Relaxed point defects in TaNb3C4 (Cmmm)

Each is one defect in a periodic cell, named by the atoms that it adds and removes. Nearby atoms may have rearranged, and its site needn't be the most stable one. Unless it was free, the lattice is the bulk crystal's, which may come from another functional.

One interstitial He atom (C8HeNb6Ta2), relaxed in r2SCAN with the lattice free:
17
Lattice="-3.2041 -4.5252 -3.1971 3.2041 -4.5252 -3.1971 0 -0.0003 6.3947" pbc="T T T"
C -0.006 -6.856 -3.125
Nb -0.006 -4.457 -3.071
C -1.649 -4.549 -1.592
C 1.636 -4.549 -1.592
Nb -1.5 -2.353 -1.593
Nb 1.487 -2.353 -1.593
C -0.006 -6.855 -0.056
Nb -0.006 -4.458 -0.112
C -0.006 -2.248 0.022
Ta -0.006 -0.01 0.006
He -0.006 -5.644 1.61
C -1.695 -4.488 1.605
C 1.682 -4.488 1.605
Nb -1.604 -2.271 1.606
Nb 1.591 -2.271 1.606
C -0.006 -2.248 3.188
Ta -0.006 -0.01 3.205
